Relaxed structures: I4/mcm AgAuF4(112) on P63/mmc InSe(0001)

1 cell of AgAuF4(112) on 4 of InSe(0001), with [11-1] along [1-100]; the film is strained by +4.0% and +1.2% in the plane and −1.9% along its normal. The learned potential PET-MAD placed the film on the substrate, for up to three pairs of terminations. DFT then relaxed up to 6 Å on each side of the interface, with the rest of the substrate held and the rest of the film rigid, and the same atoms of each slab alone.

The strained slab of I4/mcm AgAuF4(112) alone (14 Ag, 14 Au and 56 F atoms), relaxed in r2SCAN+rVV10:
84
Lattice="0 6.9726 0 -8.0513 0 0 0 0 35.84" pbc="T T F"
F -6.069 3.295 6.55
F -3.395 4.44 7.945
F -0.66 4.445 7.95
F -6.054 1.117 8.213
Au -6.053 3.073 8.432
Au -2.026 3.199 8.522
Ag -7.953 6.596 8.598
Ag -4.151 6.595 8.587
F -6.053 5.02 8.697
F -3.385 1.916 9.106
F -0.664 1.921 9.111
F -2.029 6.089 9.733
F -6.039 2.852 10.389
F -7.432 6.839 10.971
F -4.671 6.834 10.953
F -2.019 3.822 11.36
Ag -3.998 2.227 11.592
Ag -0.029 2.231 11.571
Au -6.048 5.669 11.694
Au -2.027 5.76 11.654
F -2.038 0.723 11.92
F -7.431 4.518 12.444
F -4.66 4.507 12.416
F -6.032 1.518 12.85
F -2.023 5.477 13.585
F -0.654 2.309 13.905
F -3.407 2.388 14.007
F -5.872 6.277 14.501
Au -6.037 1.231 14.788
Au -2.016 1.234 14.787
Ag -8.043 4.735 14.802
Ag -4.04 4.699 14.775
F -6.203 3.158 15.073
F -0.625 0.076 15.565
F -3.379 0.163 15.67
F -2.006 3.969 15.991
F -6.048 0.955 16.727
F -4.68 4.76 17.047
F -7.433 4.839 17.149
F -1.847 1.755 17.643
Ag -4.017 0.213 17.943
Ag -0.015 0.177 17.917
Au -6.041 3.684 17.928
Au -2.011 3.682 17.93
F -2.177 5.608 18.215
F -4.651 2.527 18.707
F -7.404 2.614 18.811
F -6.032 6.419 19.133
F -2.023 3.406 19.869
F -0.654 0.238 20.189
F -3.407 0.317 20.29
F -5.872 4.205 20.785
Ag -4.04 2.628 21.059
Ag -8.043 2.664 21.085
Au -6.037 6.132 21.071
Au -2.016 6.135 21.07
F -6.203 1.086 21.357
F -0.625 4.977 21.849
F -3.379 5.064 21.953
F -2.006 1.897 22.275
F -6.048 5.856 23.01
F -4.68 2.688 23.331
F -7.433 2.767 23.432
F -1.997 6.629 23.927
Au -6.057 1.607 24.179
Au -2.024 1.588 24.204
Ag -4.023 5.075 24.28
Ag -0.033 5.101 24.28
F -2.038 3.524 24.513
F -4.667 0.461 24.926
F -7.439 0.495 24.985
F -6.04 4.438 25.481
F -2.045 1.242 26.119
F -3.393 5.364 26.785
F -0.669 5.359 26.803
F -6.072 2.269 27.165
Ag -7.993 0.697 27.332
Ag -4.156 0.704 27.302
Au -2.038 4.088 27.393
Au -6.068 4.213 27.447
F -6.058 6.168 27.673
F -3.417 2.859 27.973
F -0.677 2.852 27.992
F -6.096 3.986 29.329
